Relaxed structures from a DFT study of these cases:
- Al on Ga's site near the interface of amorphous SiO2 on amorphous InGaZnO4
- Al on Ga's site with added H near the interface of amorphous SiO2 on amorphous InGaZnO4

They can include metastable forms and reference structures, such as a clean host or a free molecule. Learned potentials proposed many of the starting structures, and made any amorphous part.

A periodic cell (AlGa19HIn20O150Si35Zn20, charge +1), relaxed in r2SCAN:
246
Lattice="11 0 0 0 11 0 0 0 26.3236" pbc="T T T"
Si 9.334 10.081 0.121
O 4.764 10.287 0.09
O 7.64 9.963 0.186
O 6.738 1.889 0.414
O 9.778 0.547 0.485
O 1.566 7.474 0.518
Zn 8.856 2.151 0.605
O 4.662 3.745 0.573
Zn 0.458 5.784 0.587
Ga 6.304 0.153 0.742
O 2.18 2.505 0.732
O 2.11 10.421 0.818
In 5.419 5.797 0.904
O 9.548 6.021 0.996
O 6.634 7.487 1.171
O 10.008 9.031 1.194
In 8.626 7.571 1.894
Ga 0.952 8.723 1.89
Zn 3.041 3.869 1.966
In 1.926 1.004 2.198
O 9.073 3.212 2.203
O 1.088 4.723 2.195
O 6.103 10.777 2.513
O 4.352 5.406 2.681
Zn 4.657 9.366 2.684
O 2.758 8.453 2.826
Ga 10.717 3.602 2.869
O 0.016 7.465 3.084
O 0.769 10.239 3.147
O 6.048 2.842 3.179
O 3.551 10.928 3.325
O 0.497 2.019 3.361
O 3.185 2.535 3.443
Zn 7.898 2.442 3.483
Zn 3.712 6.99 3.74
O 8.188 8.493 3.728
Ga 5.592 4.511 3.79
Zn 0.86 5.888 3.876
Zn 7.432 10.251 3.89
In 5.076 1.199 4.01
O 7.051 5.638 3.979
Ga 2.292 9.832 4.145
O 8.593 0.787 4.258
O 5.178 8.222 4.27
O 10.386 4.518 4.51
In 10.681 0.583 4.655
In 10.013 8.143 4.776
O 2.458 6.141 4.937
Zn 6.863 7.393 4.928
Ga 2.592 2.204 5.164
O 6.203 10.881 5.311
O 1.792 0.551 5.402
O 4.792 4.575 5.45
In 8.419 4.902 5.398
O 7.312 3.111 5.596
O 2.716 9.004 5.704
O 10.661 9.793 5.76
O 4.297 1.889 5.924
O 8.716 6.926 5.979
Zn 5.027 9.31 5.961
O 0.235 6.984 6.119
O 10.135 1.801 6.338
O 1.896 3.547 6.278
Zn 10.897 3.595 6.301
Ga 3.185 4.974 6.283
In 7.944 1.201 6.379
Ga 1.939 7.52 6.492
Ga 5.653 3.478 6.724
O 6.243 7.905 6.948
O 9.508 4.739 7.274
In 2.036 10.48 7.253
Al 10.054 6.496 7.357
O 8.265 10.377 7.41
O 3.035 6.376 7.456
O 6.16 1.794 7.635
O 6.622 4.894 7.632
Zn 10.118 9.874 7.596
O 4.283 10.133 7.59
Ga 4.52 0.957 7.67
O 4.035 3.9 7.902
Ga 7.467 8.833 7.924
O 1.554 8.62 8.139
O 2.76 1.266 8.203
O 9.217 7.907 8.338
Zn 10.385 1.677 8.383
Ga 2.413 3.042 8.439
Zn 5.618 6.561 8.35
O 0.355 0.002 8.491
O 8.498 2.195 8.466
Ga 7.959 4.003 8.607
O 0.275 6.196 8.709
O 0.576 3.268 8.754
H 9.374 7.745 9.286
Ga 6.785 1.499 9.447
In 2.245 6.983 9.381
O 4.343 7.645 9.475
Ga 10.759 4.702 9.625
O 6.885 9.117 9.639
O 5.018 0.711 9.714
In 4.755 9.613 9.783
O 6.622 3.319 9.937
Zn 4.835 4.129 9.851
O 8.921 4.937 9.897
Zn 0.93 9.714 10.021
O 3.133 3.06 10.242
O 6.228 6.081 10.406
O 3.426 5.593 10.565
O 2.824 10.139 10.752
O 10.275 10.387 10.839
O 7.623 0.745 10.891
In 3.129 1.152 10.975
In 8.311 9.755 11.03
O 1.344 8.031 11.054
Ga 7.882 5.844 11.203
O 0.507 5.014 11.29
Ga 4.737 6.745 11.307
O 9.738 2.556 11.412
Zn 2.33 4.284 11.512
O 8.928 7.332 11.572
Ga 10.553 0.945 11.844
In 7.717 2.672 11.872
O 1.254 1.642 11.952
O 4.754 8.53 12.018
In 0.136 6.931 12.345
O 5.674 2.536 12.353
Zn 10.552 3.878 12.595
O 7.581 4.676 12.592
In 2.681 8.966 12.73
O 7.57 9.501 12.934
O 3.57 1.12 13.053
O 4.536 5.738 13.054
O 9.875 0.081 13.398
O 2.41 4.203 13.443
O 2.168 6.901 13.373
Si 5.072 1.552 13.535
Zn 8.482 7.861 13.53
Ga 5.73 9.202 13.541
O 10.21 5.538 13.631
O 5.897 0.153 13.652
O 10.366 8.416 13.651
O 1.327 10.188 13.721
Zn 7.862 0.216 13.925
In 5.91 4.242 13.903
Si 3.088 5.649 13.883
In 1.882 2.07 13.989
O 8.188 2.131 14.036
O 10.83 2.714 14.116
Si 10.794 9.91 14.117
O 6.577 7.692 14.336
O 4.051 9.221 14.502
O 5.048 2.55 14.78
Si 9.454 2.586 14.977
Si 9.742 5.494 15.184
O 8.62 6.68 15.378
O 9.086 4.064 15.536
O 3.411 5.66 15.467
O 6.353 5.28 15.554
Si 6.961 6.73 15.6
O 10.341 10.043 15.684
O 2.065 2.058 15.968
O 0.014 5.742 16.13
Si 4.023 9.709 16.072
O 9.727 1.576 16.205
O 5.369 10.587 16.258
O 7.877 10.815 16.392
O 2.718 10.557 16.462
Si 9.492 0.035 16.635
Si 3.572 5.132 17.002
O 6.605 7.449 16.996
Si 2.439 1.031 17.126
O 4.375 3.755 17.057
O 4.169 8.483 17.099
Si 6.493 0.198 17.222
O 6.287 1.793 17.371
O 2.071 4.964 17.606
Si 0.56 5.538 17.63
Si 4.942 2.54 17.929
O 4.435 6.13 17.949
Si 5.229 7.526 17.859
O 3.763 1.432 17.992
O 1.235 0.933 18.2
O 9.88 10.784 18.169
O 0.563 7.018 18.291
O 10.573 4.567 18.479
O 6.483 10.535 18.699
Si 10.89 0.723 19.041
O 10.054 2.09 19.279
O 5.73 8.091 19.301
O 5.353 3.097 19.402
O 2.607 8.118 19.607
Si 1.162 7.392 19.731
Si 10.333 3.598 19.754
Si 5.875 9.614 19.882
O 4.351 9.984 20.312
O 3.124 4.002 20.422
O 0.245 0.039 20.451
O 0.172 8.404 20.511
O 1.358 6.035 20.575
O 0.655 3.525 20.669
Si 4.708 3.859 20.656
O 9.12 4.143 20.708
O 5.254 5.378 20.85
Si 3.339 8.851 20.861
Si 1.782 4.573 21.086
O 6.734 9.772 21.236
Si 0.608 9.742 21.329
O 4.067 7.689 21.749
O 2.186 9.618 21.696
O 4.979 3.026 22.017
Si 5.019 6.419 22.065
Si 8.836 3.97 22.291
O 6.494 6.952 22.423
O 7.556 3.032 22.542
O 1.934 4.695 22.686
O 10.834 9.829 22.725
O 6.078 0.831 22.848
Si 6.755 10.362 22.767
O 8.913 8.036 22.874
Si 6.118 2.428 22.987
O 10.175 3.422 23.012
O 8.55 5.404 23.067
O 8.332 10.599 23.104
Si 7.857 6.884 23.241
O 4.38 5.572 23.324
Si 9.445 9.481 23.422
O 6.082 9.37 23.833
Si 2.934 5.052 23.887
O 5.785 2.87 24.518
Si 10.589 3.425 24.583
O 2.366 6.336 24.719
O 0.759 2.339 24.828
O 2.989 3.693 24.791
O 7.571 6.928 24.851
O 9.72 9.441 25.009
O 3.015 0.915 25.143
O 2.85 9.079 25.081
O 10.921 4.916 25.184
O 9.153 3.154 25.334
Si 2.269 2.364 25.433
In 8.721 5.259 25.618
In 6.187 8.46 25.635
Si 2.763 7.563 25.7
Si 3.167 10.464 25.905
Si 5.964 3.202 26.088
O 4.318 7.27 26.178
O 6.896 4.541 26.314

A periodic cell (AlGa19HIn20O150Si35Zn20, charge +1), relaxed in r2SCAN:
246
Lattice="11 0 0 0 11 0 0 0 26.3236" pbc="T T T"
O 6.882 4.54 0.011
Si 9.331 10.071 0.123
O 4.762 10.28 0.056
O 7.637 9.953 0.192
O 6.73 1.882 0.425
O 9.781 0.536 0.49
O 1.554 7.467 0.52
Zn 8.855 2.136 0.577
O 4.65 3.738 0.585
Zn 0.443 5.783 0.587
Ga 6.289 0.14 0.734
O 2.162 2.482 0.731
O 2.122 10.402 0.82
In 5.393 5.792 0.929
O 9.534 6.02 0.995
O 6.599 7.487 1.164
O 10.004 9.017 1.192
In 8.589 7.572 1.861
Ga 0.942 8.708 1.897
Zn 3.015 3.852 1.957
In 1.915 0.976 2.199
O 9.075 3.218 2.168
O 1.082 4.716 2.192
O 6.057 10.769 2.502
O 4.289 5.401 2.69
Zn 4.626 9.355 2.711
O 2.741 8.437 2.847
Ga 10.719 3.582 2.852
O 0.019 7.453 3.092
O 0.752 10.225 3.141
O 6.004 2.83 3.173
O 0.488 2.001 3.356
Zn 7.855 2.425 3.383
O 3.163 2.519 3.44
O 3.52 10.905 3.366
O 8.152 8.507 3.675
Ga 5.533 4.494 3.789
Zn 3.68 6.981 3.78
O 6.994 5.617 3.891
Zn 0.854 5.879 3.876
Zn 7.421 10.264 3.855
In 5.044 1.19 4.021
O 8.561 0.815 4.202
Ga 2.252 9.808 4.174
O 5.144 8.22 4.303
O 10.391 4.506 4.486
In 10.641 0.58 4.649
In 9.963 8.144 4.742
Zn 6.834 7.375 4.895
O 2.422 6.162 5.006
Ga 2.544 2.171 5.151
In 8.408 4.862 5.268
O 6.21 10.895 5.298
O 1.748 0.52 5.413
O 4.753 4.61 5.464
O 7.251 3.138 5.595
O 2.607 8.957 5.741
O 10.532 9.806 5.737
O 8.605 6.875 5.832
O 4.248 1.878 5.922
Zn 5.085 9.321 5.993
O 0.099 6.979 6.155
In 7.902 1.217 6.337
O 10.084 1.838 6.294
O 1.847 3.508 6.264
Zn 10.842 3.625 6.32
Ga 3.127 4.934 6.307
Ga 1.803 7.498 6.527
Ga 5.641 3.52 6.734
O 6.275 7.957 6.95
O 9.386 4.774 7.231
Al 9.789 6.59 7.324
In 2.038 10.466 7.269
O 8.218 10.537 7.527
O 6.139 1.84 7.625
O 2.53 6.135 7.588
Zn 10.07 9.75 7.621
O 4.261 10.155 7.564
Ga 4.515 0.977 7.668
O 6.572 4.925 7.688
O 4.001 3.905 7.88
Ga 7.539 8.877 7.914
H 0.883 5.817 8.087
O 9.192 8.036 8.188
O 1.577 8.591 8.205
O 2.755 1.256 8.254
Zn 10.341 1.61 8.307
Ga 2.387 3.034 8.432
Zn 5.827 6.627 8.437
O 0.328 10.965 8.429
O 8.502 2.237 8.469
Ga 7.96 4.033 8.575
O 0.54 3.264 8.707
O 0.145 6.101 8.671
Ga 6.843 1.49 9.417
O 4.43 7.66 9.358
In 2.427 7.1 9.491
O 6.889 9.111 9.636
O 5.056 0.718 9.701
Ga 10.703 4.57 9.72
Zn 4.844 4.114 9.811
In 4.81 9.62 9.772
O 6.625 3.322 9.928
O 8.911 4.939 9.909
Zn 0.926 9.699 9.992
O 3.126 3.086 10.226
O 6.32 6.164 10.466
O 3.536 5.619 10.611
O 2.863 10.121 10.731
O 10.32 10.402 10.831
O 7.698 0.747 10.877
In 3.15 1.149 10.926
In 8.38 9.691 10.95
O 1.378 8.04 11.081
O 0.556 5.028 11.281
Ga 7.96 5.877 11.251
O 9.804 2.622 11.378
Ga 4.844 6.698 11.438
Zn 2.388 4.309 11.525
O 9.004 7.327 11.677
Ga 10.577 0.972 11.802
In 7.757 2.708 11.813
O 1.286 1.646 11.926
O 4.778 8.505 12.019
O 5.729 2.544 12.361
In 0.155 6.947 12.361
Zn 10.635 3.885 12.638
O 7.628 4.677 12.607
In 2.712 8.984 12.745
O 7.602 9.496 12.867
O 3.612 1.119 13.006
O 4.595 5.713 13.119
O 9.922 0.11 13.371
O 2.438 4.199 13.449
O 2.221 6.896 13.368
Si 5.107 1.547 13.516
Ga 5.771 9.213 13.53
O 5.931 0.146 13.629
Zn 8.539 7.915 13.575
O 10.278 5.537 13.652
O 10.438 8.45 13.677
O 1.376 10.248 13.732
Zn 7.905 0.242 13.762
In 5.992 4.198 13.943
Si 3.118 5.638 13.909
In 1.912 2.012 13.972
O 8.218 2.143 13.999
O 10.864 2.692 14.128
Si 10.84 9.955 14.118
O 6.623 7.737 14.367
O 4.082 9.233 14.494
O 5.072 2.52 14.781
Si 9.471 2.582 14.967
Si 9.775 5.492 15.192
O 8.657 6.686 15.379
O 9.1 4.065 15.515
O 3.41 5.66 15.495
O 6.381 5.3 15.562
Si 6.998 6.746 15.614
O 10.367 10.087 15.676
O 2.105 2.039 15.949
O 0.039 5.726 16.147
Si 4.052 9.708 16.072
O 9.71 1.59 16.213
O 5.387 10.599 16.256
O 7.894 10.794 16.441
O 2.739 10.54 16.476
Si 9.498 0.045 16.644
Si 3.588 5.129 17.025
O 6.645 7.442 17.023
Si 2.464 1.024 17.122
O 4.397 3.755 17.064
O 4.208 8.473 17.085
Si 6.508 0.199 17.233
O 6.308 1.797 17.381
O 2.09 4.958 17.639
Si 0.577 5.528 17.649
Si 4.96 2.537 17.937
Si 5.256 7.521 17.868
O 3.783 1.427 17.993
O 4.457 6.129 17.964
O 1.255 0.953 18.192
O 9.916 10.78 18.169
O 0.568 7.011 18.303
O 10.582 4.558 18.488
O 6.462 10.544 18.714
Si 10.917 0.724 19.04
O 10.066 2.079 19.287
O 5.736 8.093 19.314
O 5.358 3.091 19.415
O 2.607 8.114 19.619
Si 1.161 7.389 19.744
Si 10.336 3.589 19.761
Si 5.871 9.617 19.896
O 4.347 9.976 20.336
O 0.286 0.039 20.446
O 3.126 4.005 20.425
O 0.17 8.403 20.52
O 1.354 6.033 20.591
O 0.656 3.519 20.679
Si 4.707 3.852 20.666
O 9.115 4.133 20.705
O 5.261 5.367 20.867
Si 3.338 8.839 20.879
Si 1.783 4.569 21.093
O 6.737 9.778 21.245
Si 0.613 9.74 21.335
O 2.184 9.598 21.721
O 4.062 7.673 21.762
O 4.966 3.017 22.028
Si 5.019 6.408 22.079
Si 8.828 3.969 22.288
O 6.489 6.951 22.436
O 7.544 3.035 22.543
O 1.935 4.681 22.693
O 10.823 9.843 22.721
Si 6.749 10.362 22.776
O 6.071 0.83 22.866
O 8.909 8.038 22.875
Si 6.11 2.428 22.997
O 10.168 3.42 23.005
O 8.548 5.404 23.062
O 8.324 10.601 23.122
Si 7.858 6.883 23.245
O 4.379 5.562 23.34
Si 9.44 9.483 23.425
O 6.073 9.362 23.831
Si 2.93 5.04 23.896
O 5.781 2.872 24.529
Si 10.576 3.421 24.576
O 2.351 6.323 24.722
O 0.743 2.332 24.825
O 2.979 3.681 24.801
O 7.573 6.926 24.856
O 9.722 9.436 25.009
O 2.995 0.902 25.133
O 2.835 9.066 25.073
O 10.905 4.907 25.189
O 9.134 3.147 25.315
Si 2.252 2.35 25.431
In 8.705 5.248 25.622
In 6.162 8.449 25.628
Si 2.748 7.552 25.699
Si 3.16 10.452 25.893
Si 5.954 3.199 26.101
O 4.301 7.257 26.177

A periodic cell (AlGa19HIn20O150Si35Zn20, charge +1), relaxed in r2SCAN:
246
Lattice="11 0 0 0 11 0 0 0 26.3236" pbc="T T T"
Si 9.322 10.095 0.12
O 4.75 10.304 0.091
O 7.629 9.981 0.184
O 6.728 1.911 0.411
O 9.765 0.563 0.478
O 1.557 7.49 0.523
Zn 8.854 2.169 0.612
O 4.652 3.766 0.586
Zn 0.46 5.798 0.582
Ga 6.291 0.174 0.727
O 2.179 2.509 0.743
O 2.099 10.427 0.822
In 5.415 5.816 0.926
O 9.553 6.041 0.998
O 6.634 7.502 1.178
O 10.005 9.049 1.191
In 8.631 7.581 1.905
Ga 0.942 8.746 1.888
Zn 3.039 3.884 1.975
In 1.929 1.012 2.208
O 9.088 3.258 2.189
O 1.1 4.746 2.19
O 6.087 10.802 2.498
O 4.346 5.421 2.697
Zn 4.658 9.38 2.685
O 2.763 8.464 2.823
Ga 10.732 3.627 2.87
O 0.014 7.497 3.096
O 6.053 2.862 3.186
O 0.772 10.258 3.152
O 0.498 2.037 3.346
O 3.548 10.941 3.338
Zn 7.907 2.49 3.459
O 3.196 2.554 3.461
O 8.193 8.528 3.708
Ga 5.601 4.532 3.795
Zn 3.716 7.01 3.755
Zn 7.453 10.28 3.827
O 7.067 5.642 3.947
Zn 0.864 5.922 3.865
In 5.077 1.218 4.002
Ga 2.292 9.83 4.139
O 8.6 0.824 4.2
O 5.184 8.242 4.27
O 10.418 4.549 4.512
In 10.683 0.622 4.655
In 10.009 8.173 4.798
O 2.453 6.156 4.942
Zn 6.882 7.403 4.912
Ga 2.616 2.221 5.185
O 6.239 10.908 5.281
O 1.785 0.589 5.418
In 8.453 4.93 5.391
O 4.822 4.601 5.466
O 7.34 3.146 5.614
O 2.681 9.017 5.706
O 10.565 9.863 5.766
O 4.33 1.902 5.939
O 8.684 6.934 5.91
Zn 5.088 9.327 5.963
O 0.212 7.025 6.166
In 7.916 1.172 6.297
O 10.091 1.911 6.283
O 1.921 3.565 6.3
Zn 10.916 3.703 6.332
Ga 3.206 4.993 6.279
Ga 1.928 7.527 6.501
Ga 5.702 3.515 6.742
O 6.276 7.948 6.931
In 2.076 10.503 7.245
O 9.502 4.827 7.325
O 3.032 6.381 7.45
Al 10.03 6.633 7.464
O 8.223 10.537 7.543
O 6.248 1.83 7.647
O 4.309 10.171 7.556
Ga 4.585 0.993 7.681
O 6.645 4.913 7.688
Zn 10.096 9.805 7.654
O 4.072 3.901 7.91
Ga 7.586 8.83 7.879
O 2.813 1.279 8.241
Zn 10.463 1.665 8.216
O 9.267 8.082 8.236
O 1.629 8.643 8.172
O 0.382 0.007 8.439
Ga 2.439 3.06 8.438
Zn 5.714 6.628 8.367
Ga 8.027 4.049 8.617
O 8.646 2.259 8.675
O 0.603 3.29 8.749
O 0.314 6.22 8.758
In 2.285 6.97 9.377
Ga 6.893 1.46 9.458
O 4.372 7.646 9.467
O 6.862 9.061 9.58
O 5.092 0.711 9.69
Ga 10.809 4.725 9.664
In 4.788 9.617 9.718
Zn 4.897 4.128 9.811
Zn 0.959 9.645 9.922
O 6.667 3.298 9.957
O 8.97 4.895 9.988
H 9.441 2.329 10.281
O 3.163 3.06 10.251
O 6.278 6.097 10.419
O 3.508 5.59 10.529
O 2.863 10.123 10.723
O 10.287 10.246 10.774
In 3.168 1.136 10.905
In 8.341 9.564 10.912
O 7.679 0.696 10.961
O 1.393 8.031 11.064
O 9.734 2.434 11.221
Ga 7.913 5.834 11.236
O 0.581 5.005 11.323
Ga 4.778 6.764 11.289
Zn 2.475 4.318 11.518
Ga 10.55 0.803 11.724
O 8.931 7.312 11.663
O 1.239 1.467 11.896
In 7.672 2.732 11.883
O 4.757 8.514 12.031
O 5.62 2.52 12.338
In 0.088 6.967 12.27
O 7.515 4.691 12.63
In 2.693 8.976 12.688
O 7.54 9.437 12.832
O 3.572 1.027 13.009
Zn 0.27 4.047 13.006
O 4.479 5.754 13.068
O 9.878 0.048 13.326
O 2.275 4.338 13.438
O 2.132 7.009 13.421
Si 5.048 1.526 13.523
Ga 5.717 9.201 13.539
O 5.896 0.135 13.638
Zn 7.852 0.22 13.578
Zn 8.462 7.868 13.575
O 10.273 5.586 13.661
O 10.375 8.407 13.662
O 1.301 10.229 13.8
O 8.181 2.102 13.929
In 5.82 4.244 13.913
Si 3.029 5.739 13.902
In 1.73 1.413 13.986
O 10.824 2.548 14.024
Si 10.738 9.894 14.132
O 6.562 7.749 14.414
O 4.017 9.255 14.494
O 5.032 2.515 14.773
Si 9.434 2.541 14.886
Si 9.73 5.494 15.181
O 9.107 4.029 15.432
O 8.593 6.66 15.373
O 6.317 5.284 15.548
O 3.367 5.707 15.484
Si 6.936 6.727 15.631
O 10.259 10.045 15.673
O 2.052 1.954 15.875
O 9.656 1.558 16.143
Si 4.005 9.696 16.079
O 10.971 5.721 16.166
O 5.315 10.616 16.272
O 2.68 10.507 16.51
O 7.824 10.783 16.494
Si 9.419 0.037 16.643
O 4.336 3.767 17.025
Si 3.535 5.148 17.008
Si 2.416 1.013 17.117
O 6.614 7.394 17.061
O 4.186 8.452 17.074
Si 6.438 0.213 17.251
O 6.253 1.815 17.374
O 2.04 4.958 17.62
Si 0.529 5.529 17.66
Si 4.906 2.563 17.913
Si 5.217 7.508 17.886
O 3.728 1.452 17.97
O 4.402 6.123 17.978
O 1.206 0.994 18.182
O 9.886 10.796 18.157
O 0.528 7.013 18.309
O 10.546 4.557 18.505
O 6.381 10.573 18.737
Si 10.878 0.737 19.037
O 10.022 2.085 19.301
O 5.686 8.104 19.325
O 5.301 3.126 19.386
O 2.564 8.105 19.635
Si 10.307 3.591 19.782
Si 1.112 7.391 19.754
Si 5.812 9.628 19.913
O 0.269 0.041 20.43
O 3.095 4.039 20.437
O 4.289 9.98 20.353
O 0.121 8.412 20.52
O 1.288 6.035 20.604
O 0.633 3.514 20.691
Si 4.678 3.876 20.658
O 9.092 4.141 20.725
O 5.246 5.385 20.86
Si 3.292 8.833 20.895
Si 1.746 4.58 21.11
Si 0.573 9.747 21.334
O 6.684 9.784 21.258
O 2.136 9.586 21.738
O 4.032 7.674 21.773
O 4.955 3.029 22.008
Si 5.002 6.416 22.082
Si 8.81 3.974 22.309
O 6.47 6.962 22.441
O 7.528 3.037 22.557
O 1.907 4.702 22.708
O 10.776 9.877 22.71
Si 6.705 10.371 22.789
O 6.033 0.842 22.871
O 8.887 8.051 22.872
Si 6.085 2.441 22.996
O 10.152 3.426 23.022
O 8.529 5.414 23.073
O 8.281 10.61 23.13
Si 7.84 6.894 23.249
O 4.366 5.56 23.334
Si 9.406 9.498 23.427
O 6.032 9.376 23.849
Si 2.918 5.055 23.903
O 5.752 2.894 24.523
Si 10.573 3.437 24.591
O 2.36 6.344 24.732
O 0.74 2.349 24.843
O 2.972 3.697 24.805
O 7.565 6.944 24.86
O 9.704 9.45 25.007
O 2.994 0.921 25.142
O 2.84 9.087 25.083
O 10.91 4.93 25.184
O 9.137 3.173 25.341
Si 2.252 2.369 25.444
In 8.712 5.276 25.631
In 6.176 8.469 25.648
Si 2.756 7.574 25.71
Si 3.154 10.473 25.907
Si 5.948 3.224 26.092
O 4.31 7.282 26.191
O 6.881 4.562 26.314

A periodic cell (AlGa19HIn20O150Si35Zn20, charge +1), relaxed in HSE06:
246
Lattice="11 0 0 0 11 0 0 0 26.3236" pbc="T T T"
Si 9.353 10.119 0.05
O 4.778 10.283 0.057
O 7.669 9.957 0.221
O 9.791 0.586 0.37
O 6.729 1.876 0.41
Zn 0.496 5.769 0.496
O 1.598 7.472 0.538
Zn 8.842 2.165 0.565
O 4.679 3.751 0.574
Ga 6.293 0.141 0.74
O 2.166 2.498 0.708
O 2.153 10.434 0.835
In 5.439 5.766 0.924
O 9.594 6.022 0.886
O 10.109 9.092 1.089
O 6.705 7.422 1.158
In 8.767 7.626 1.711
Ga 0.955 8.769 1.878
Zn 2.962 3.872 1.965
In 1.883 1.028 2.2
O 9.017 3.232 2.153
O 1.018 4.732 2.173
O 6.022 10.741 2.495
O 4.272 5.408 2.664
Zn 4.522 9.405 2.68
Ga 10.638 3.627 2.853
O 2.677 8.479 2.855
O 10.91 7.52 3.079
O 0.725 10.288 3.117
O 5.932 2.747 3.19
O 0.41 2.036 3.307
O 3.087 2.548 3.448
Zn 7.814 2.518 3.433
O 3.477 10.945 3.382
O 8.191 8.577 3.465
O 6.986 5.425 3.745
Ga 5.441 4.406 3.765
Zn 0.747 5.915 3.815
Zn 3.566 6.977 3.751
Zn 7.448 10.324 3.811
Zn 6.742 7.312 4.033
In 5.04 1.123 4.071
O 8.527 0.883 4.229
O 5.08 8.204 4.239
Ga 2.187 9.878 4.187
O 10.264 4.578 4.476
In 10.609 0.658 4.645
In 9.861 8.179 4.758
O 2.303 6.142 4.951
Ga 2.536 2.185 5.176
O 6.236 10.833 5.3
O 1.694 0.548 5.417
O 4.716 4.579 5.448
In 8.302 4.936 5.391
O 7.237 3.159 5.593
O 8.178 7.032 5.594
O 2.484 8.986 5.717
O 10.333 9.883 5.676
O 4.236 1.845 5.91
Zn 5.236 9.23 6.025
O 0 7.057 6.174
O 10.071 1.912 6.293
O 1.831 3.543 6.259
Zn 10.822 3.715 6.31
Ga 3.103 4.969 6.29
H 7.511 7.348 6.295
In 7.92 1.248 6.367
Ga 1.773 7.493 6.505
Ga 5.603 3.517 6.75
O 6.384 7.957 7.128
O 9.428 4.96 7.227
In 2.03 10.45 7.281
O 2.88 6.36 7.443
O 4.275 10.098 7.538
O 6.121 1.834 7.606
Zn 10.056 9.8 7.59
O 8.192 10.598 7.634
Ga 4.518 0.922 7.667
O 6.584 4.919 7.658
Al 10.126 6.599 7.657
O 3.97 3.89 7.886
O 9.218 8.041 8.134
Ga 7.575 8.943 8.106
O 2.756 1.236 8.184
O 1.518 8.596 8.197
Zn 10.345 1.648 8.317
O 8.484 2.286 8.445
Ga 2.373 2.997 8.438
O 0.312 10.977 8.422
Zn 5.773 6.626 8.492
Ga 7.918 4.053 8.642
O 0.539 3.252 8.732
O 0.356 6.135 8.83
Ga 6.821 1.497 9.4
In 2.305 6.979 9.415
O 4.361 7.641 9.503
O 5.043 0.69 9.668
Ga 10.782 4.633 9.718
Zn 4.794 4.066 9.835
O 6.886 9.125 9.785
In 4.768 9.608 9.803
O 6.595 3.319 9.93
O 8.948 4.935 9.911
Zn 0.911 9.652 10.01
O 3.094 3.014 10.236
O 6.319 6.159 10.461
O 3.51 5.555 10.576
O 2.85 10.13 10.752
O 7.666 0.768 10.852
O 10.32 10.402 10.87
In 3.135 1.127 11.012
O 1.396 7.999 11.103
In 8.367 9.782 11.068
Ga 7.955 5.852 11.254
O 0.544 4.972 11.353
Ga 4.79 6.725 11.353
O 9.776 2.547 11.458
Zn 2.377 4.278 11.538
O 9 7.279 11.719
Ga 10.598 0.939 11.893
In 7.747 2.647 11.862
O 1.293 1.63 12.009
O 4.761 8.503 12.062
O 5.722 2.513 12.363
In 0.147 6.918 12.376
O 7.61 4.632 12.588
Zn 10.579 3.855 12.664
In 2.702 8.924 12.758
O 7.608 9.504 12.956
O 3.614 1.137 13.066
O 4.582 5.716 13.084
O 9.927 0.058 13.434
O 2.211 6.866 13.397
Si 5.12 1.545 13.546
O 2.475 4.178 13.467
Zn 8.533 7.879 13.594
Ga 5.762 9.192 13.561
O 5.928 0.14 13.675
O 10.256 5.514 13.678
O 10.43 8.402 13.716
O 1.379 10.161 13.753
In 5.969 4.224 13.913
Si 3.135 5.627 13.911
Zn 7.896 0.203 13.972
In 1.933 2.072 14.022
O 8.241 2.111 14.053
O 10.876 2.688 14.173
Si 10.851 9.897 14.159
O 6.629 7.718 14.399
O 4.088 9.215 14.526
O 5.114 2.544 14.785
Si 9.49 2.565 15.011
Si 9.776 5.471 15.219
O 8.659 6.657 15.416
O 6.388 5.278 15.55
O 3.444 5.637 15.493
O 9.119 4.043 15.567
Si 7.005 6.718 15.632
O 10.387 10.044 15.723
O 2.121 2.005 15.988
Si 4.066 9.681 16.096
O 9.745 1.563 16.245
O 0.048 5.721 16.155
O 5.403 10.57 16.29
O 7.911 10.802 16.425
O 2.761 10.512 16.516
Si 9.524 0.022 16.669
Si 3.603 5.111 17.024
O 6.659 7.399 17.047
O 4.394 3.729 17.079
O 4.228 8.444 17.102
Si 2.478 0.991 17.154
Si 6.525 0.181 17.25
O 6.311 1.773 17.409
O 2.102 4.957 17.63
Si 0.593 5.527 17.65
Si 5.271 7.49 17.879
O 3.791 1.406 18.024
Si 4.962 2.517 17.953
O 4.47 6.102 17.97
O 1.266 0.906 18.217
O 9.908 10.771 18.203
O 0.584 7.008 18.302
O 10.602 4.561 18.494
O 6.517 10.511 18.721
Si 10.923 0.713 19.059
O 10.095 2.081 19.289
O 5.752 8.069 19.32
O 5.357 3.082 19.424
O 2.623 8.114 19.609
Si 1.181 7.391 19.735
Si 10.348 3.592 19.759
Si 5.892 9.592 19.889
O 4.369 9.967 20.309
O 0.281 0.041 20.473
O 3.124 3.989 20.451
O 0.196 8.408 20.509
O 1.38 6.041 20.586
O 0.653 3.542 20.695
Si 4.705 3.839 20.672
O 9.109 4.122 20.685
O 5.256 5.354 20.865
Si 3.359 8.839 20.86
Si 1.787 4.58 21.104
O 6.733 9.747 21.249
Si 0.64 9.736 21.332
O 4.078 7.676 21.749
O 2.213 9.607 21.702
O 4.972 3 22.027
Si 5.022 6.404 22.066
Si 8.828 3.953 22.266
O 6.493 6.936 22.424
O 7.544 3.029 22.533
O 1.934 4.718 22.701
O 10.863 9.805 22.725
O 8.915 8.027 22.818
Si 6.78 10.354 22.763
O 6.092 0.814 22.854
Si 6.119 2.41 22.985
O 10.164 3.391 22.974
O 8.557 5.393 23.038
O 8.365 10.607 23.035
Si 7.871 6.876 23.21
O 4.382 5.568 23.328
Si 9.448 9.469 23.366
Si 2.944 5.045 23.898
O 6.158 9.368 23.86
O 5.786 2.845 24.516
Si 10.599 3.409 24.534
O 0.766 2.324 24.788
O 2.995 3.675 24.782
O 2.404 6.314 24.768
O 7.607 6.923 24.823
O 9.669 9.422 24.956
O 3.01 0.902 25.13
O 10.94 4.896 25.114
O 2.86 9.067 25.096
O 9.167 3.158 25.293
Si 2.265 2.35 25.412
In 8.722 5.231 25.559
In 6.223 8.432 25.641
Si 2.796 7.559 25.728
Si 3.18 10.463 25.9
Si 5.965 3.193 26.078
O 4.353 7.275 26.211
O 6.901 4.529 26.279
